Relaxed structures from a DFT study of CH2CCH2 adsorbed on Al-terminated RuAl(100)

They can include metastable forms and reference structures, such as a clean host or a free molecule. Learned potentials proposed many of the starting structures, and made any amorphous part.

A slab (Al48C3H4Ru36), relaxed in rev-vdW-DF2 with the first 48 atoms held:
91
Lattice="10.7907 0 0 -4.1503 9.9606 0 0 0 25" pbc="T T F"
Al 0 0 6
Al 4.15 0.83 6
Al 8.3 1.66 6
Al 1.66 2.49 6
Al 5.81 3.32 6
Al -0.83 4.15 6
Al 3.32 4.98 6
Al 7.471 5.81 6
Al 0.83 6.64 6
Al 4.98 7.471 6
Al -1.66 8.3 6
Al 2.49 9.131 6
Ru 2.075 0.415 7.496
Ru 6.225 1.245 7.496
Ru -0.415 2.075 7.496
Ru 3.735 2.905 7.496
Ru 7.886 3.735 7.496
Ru 1.245 4.565 7.496
Ru 5.395 5.395 7.496
Ru -1.245 6.225 7.496
Ru 2.905 7.056 7.496
Ru 7.055 7.886 7.496
Ru 0.415 8.716 7.496
Ru 4.565 9.546 7.496
Al 0 0 8.993
Al 4.15 0.83 8.993
Al 8.3 1.66 8.993
Al 1.66 2.49 8.993
Al 5.81 3.32 8.993
Al -0.83 4.15 8.993
Al 3.32 4.98 8.993
Al 7.471 5.81 8.993
Al 0.83 6.64 8.993
Al 4.98 7.471 8.993
Al -1.66 8.3 8.993
Al 2.49 9.131 8.993
Ru 2.075 0.415 10.489
Ru 6.225 1.245 10.489
Ru -0.415 2.075 10.489
Ru 3.735 2.905 10.489
Ru 7.886 3.735 10.489
Ru 1.245 4.565 10.489
Ru 5.395 5.395 10.489
Ru -1.245 6.225 10.489
Ru 2.905 7.056 10.489
Ru 7.055 7.886 10.489
Ru 0.415 8.716 10.489
Ru 4.565 9.546 10.489
Al 0.011 0.009 11.976
Al 4.147 0.811 11.991
Al 8.303 1.668 11.975
Al 1.672 2.458 11.979
Al 5.808 3.315 11.977
Al -0.865 4.147 11.98
Al 3.345 4.981 11.958
Al 7.483 5.81 11.972
Al 0.823 6.671 11.978
Al 4.971 7.469 11.967
Al -1.655 8.317 11.989
Al 2.477 9.129 11.976
Ru 1.236 4.562 13.389
Ru 6.227 1.242 13.531
Ru -0.394 2.106 13.525
Ru 5.411 5.399 13.511
Ru -1.218 6.216 13.532
Ru 2.88 7.049 13.542
Ru 7.048 7.892 13.519
Ru 4.56 9.543 13.514
Ru 2.071 0.448 13.586
Ru 3.715 2.893 13.551
Ru 7.891 3.738 13.551
Ru 0.42 8.678 13.585
Al 3.307 4.974 14.733
Al 10.777 0.026 14.786
Al 4.156 0.815 14.818
Al 8.328 1.665 14.787
Al 5.801 3.325 14.789
Al 7.497 5.821 14.791
Al 4.967 7.461 14.785
Al -1.67 8.29 14.793
Al 2.492 9.127 14.813
Al 1.629 2.604 14.993
Al -0.837 4.152 14.966
Al 0.847 6.522 14.99
C 0.271 4.375 16.683
C 1.088 3.255 17.007
C 0.6 5.72 17.009
H 0.536 2.31 17.136
H -0.269 6.386 17.135
H 1.907 3.377 17.735
H 1.405 5.919 17.735

A slab (Al48C3H4Ru36), relaxed in rev-vdW-DF2 with the first 48 atoms held:
91
Lattice="10.7907 0 0 -4.1503 9.9606 0 0 0 25" pbc="T T F"
Al 0 0 6
Al 4.15 0.83 6
Al 8.3 1.66 6
Al 1.66 2.49 6
Al 5.81 3.32 6
Al -0.83 4.15 6
Al 3.32 4.98 6
Al 7.471 5.81 6
Al 0.83 6.64 6
Al 4.98 7.471 6
Al -1.66 8.3 6
Al 2.49 9.131 6
Ru 2.075 0.415 7.496
Ru 6.225 1.245 7.496
Ru -0.415 2.075 7.496
Ru 3.735 2.905 7.496
Ru 7.886 3.735 7.496
Ru 1.245 4.565 7.496
Ru 5.395 5.395 7.496
Ru -1.245 6.225 7.496
Ru 2.905 7.056 7.496
Ru 7.055 7.886 7.496
Ru 0.415 8.716 7.496
Ru 4.565 9.546 7.496
Al 0 0 8.993
Al 4.15 0.83 8.993
Al 8.3 1.66 8.993
Al 1.66 2.49 8.993
Al 5.81 3.32 8.993
Al -0.83 4.15 8.993
Al 3.32 4.98 8.993
Al 7.471 5.81 8.993
Al 0.83 6.64 8.993
Al 4.98 7.471 8.993
Al -1.66 8.3 8.993
Al 2.49 9.131 8.993
Ru 2.075 0.415 10.489
Ru 6.225 1.245 10.489
Ru -0.415 2.075 10.489
Ru 3.735 2.905 10.489
Ru 7.886 3.735 10.489
Ru 1.245 4.565 10.489
Ru 5.395 5.395 10.489
Ru -1.245 6.225 10.489
Ru 2.905 7.056 10.489
Ru 7.055 7.886 10.489
Ru 0.415 8.716 10.489
Ru 4.565 9.546 10.489
Al 0.832 6.612 11.948
Al 4.147 0.873 11.97
Al 8.288 1.644 11.987
Al 1.657 2.478 11.961
Al 5.814 3.307 11.977
Al -0.841 4.162 11.971
Al 3.328 4.985 11.964
Al 7.473 5.825 11.986
Al 5.017 7.487 11.994
Al -1.697 8.285 11.976
Al 2.53 9.146 11.979
Al 6.613 9.943 11.992
Ru 0.414 8.73 13.363
Ru 2.081 0.389 13.501
Ru -0.433 2.074 13.523
Ru 3.73 2.917 13.523
Ru 7.882 3.734 13.531
Ru 1.245 4.547 13.494
Ru 5.405 5.397 13.53
Ru 2.918 7.075 13.509
Ru 6.196 1.197 13.586
Ru -1.241 6.268 13.575
Ru 7.115 7.902 13.622
Ru 4.527 9.531 13.606
Al 0.857 6.637 14.706
Al 0.011 0.016 14.811
Al 8.272 1.655 14.813
Al 1.656 2.467 14.755
Al 5.801 3.3 14.792
Al -0.824 4.166 14.782
Al 3.31 4.997 14.775
Al 7.481 5.805 14.826
Al 4.991 7.464 14.816
Al 4.109 0.861 14.889
Al -1.461 8.377 15.047
Al 2.339 9.071 15.021
C -0.174 9.13 16.615
C 1.193 8.612 16.815
H 1.238 7.501 16.857
C 3.734 0.468 17.058
H 2.716 0.87 17.064
H 4.454 0.993 17.703
H 1.678 8.997 17.731
